Relaxed point defects in ScGe (Cmcm)

Each is one defect in a periodic cell, named by the atoms that it adds and removes. Nearby atoms may have rearranged, and its site needn't be the most stable one. Unless it was free, the lattice is the bulk crystal's, which may come from another functional.

One Sc vacancy (Ge24Sc23), relaxed in r2SCAN:
47
Lattice="0 -10.0846 0 6.0188 5.0423 -7.5352 6.0188 -5.0423 7.5352" pbc="T T T"
Ge 6.019 -0.899 -6.593
Ge 4.071 -4.171 -4.762
Ge 7.966 -4.171 -4.762
Sc 6.019 -6.372 -4.719
Sc 4.01 -1.383 -4.723
Sc 8.027 -1.383 -4.723
Ge 6.019 0.909 -4.726
Ge 6.019 -0.922 -2.86
Ge 3.995 -5.937 -2.832
Ge 8.043 -5.937 -2.832
Sc 6.019 -3.675 -2.835
Sc 4.01 1.373 -2.834
Sc 8.028 1.373 -2.834
Ge 6.019 -9.169 -0.961
Sc 6.019 -6.421 -0.954
Ge 1.948 -9.213 -0.889
Ge 10.09 -9.213 -0.889
Sc 2.008 -6.425 -0.928
Sc 10.029 -6.425 -0.928
Ge 4.017 -4.136 -0.947
Ge 8.021 -4.136 -0.947
Sc 4.025 -1.373 -0.944
Sc 8.012 -1.373 -0.944
Sc 4.045 -8.709 0.942
Sc 7.992 -8.709 0.942
Ge 4.015 -5.957 0.942
Ge 8.022 -5.957 0.942
Sc 6.019 -3.67 0.942
Sc 2.02 -3.648 0.942
Sc 10.018 -3.648 0.942
Ge 2.017 -0.882 0.942
Ge 6.019 -0.894 0.942
Ge 10.021 -0.882 0.942
Sc 4.025 -11.458 2.828
Sc 8.012 -11.458 2.828
Ge 6.019 -9.169 2.845
Sc 6.019 -6.421 2.838
Ge 4.017 -4.136 2.831
Ge 8.021 -4.136 2.831
Ge 6.019 -11.006 4.744
Sc 4.01 -8.712 4.718
Sc 8.028 -8.712 4.718
Ge 3.995 -5.937 4.716
Ge 8.043 -5.937 4.716
Sc 6.019 -3.675 4.719
Ge 6.019 -9.176 6.61
Sc 6.019 -6.372 6.603

One Ge vacancy (Ge23Sc24, net moment 0.7 μB), relaxed in r2SCAN:
47
Lattice="0 -10.0846 0 6.0188 5.0423 -7.5352 6.0188 -5.0423 7.5352" pbc="T T T"
Sc 6.019 -3.721 -6.593
Ge 6.019 0.796 -4.758
Sc 6.019 -6.458 -4.686
Ge 4.016 -4.141 -4.703
Ge 8.022 -4.141 -4.703
Sc 4.054 -1.381 -4.694
Sc 7.984 -1.381 -4.694
Ge 4.005 -5.949 -2.812
Ge 8.033 -5.949 -2.812
Sc 6.019 -3.666 -2.824
Ge 6.019 -0.908 -2.817
Sc 4.045 1.375 -2.832
Sc 7.993 1.375 -2.832
Sc 1.965 -6.423 -0.958
Sc 10.073 -6.423 -0.958
Sc 4.009 -1.377 -0.95
Sc 8.029 -1.377 -0.95
Ge 2.003 -9.184 -0.949
Ge 6.019 -9.164 -0.915
Ge 10.035 -9.184 -0.949
Sc 6.019 -6.406 -0.923
Ge 4.002 -4.135 -0.943
Ge 8.035 -4.135 -0.943
Sc 4.001 -8.701 0.942
Sc 8.037 -8.701 0.942
Ge 3.953 -5.933 0.942
Ge 8.085 -5.933 0.942
Sc 1.974 -3.674 0.942
Sc 6.019 -3.663 0.942
Sc 10.064 -3.674 0.942
Ge 1.997 -0.915 0.942
Ge 6.019 -0.899 0.942
Ge 10.04 -0.915 0.942
Sc 4.009 -11.461 2.834
Sc 8.029 -11.461 2.834
Ge 6.019 -9.164 2.799
Sc 6.019 -6.406 2.807
Ge 4.002 -4.135 2.827
Ge 8.035 -4.135 2.827
Ge 6.019 -10.993 4.7
Sc 4.045 -8.71 4.716
Sc 7.993 -8.71 4.716
Ge 4.005 -5.949 4.695
Ge 8.033 -5.949 4.695
Sc 6.019 -3.666 4.708
Ge 6.019 -9.288 6.642
Sc 6.019 -6.458 6.569
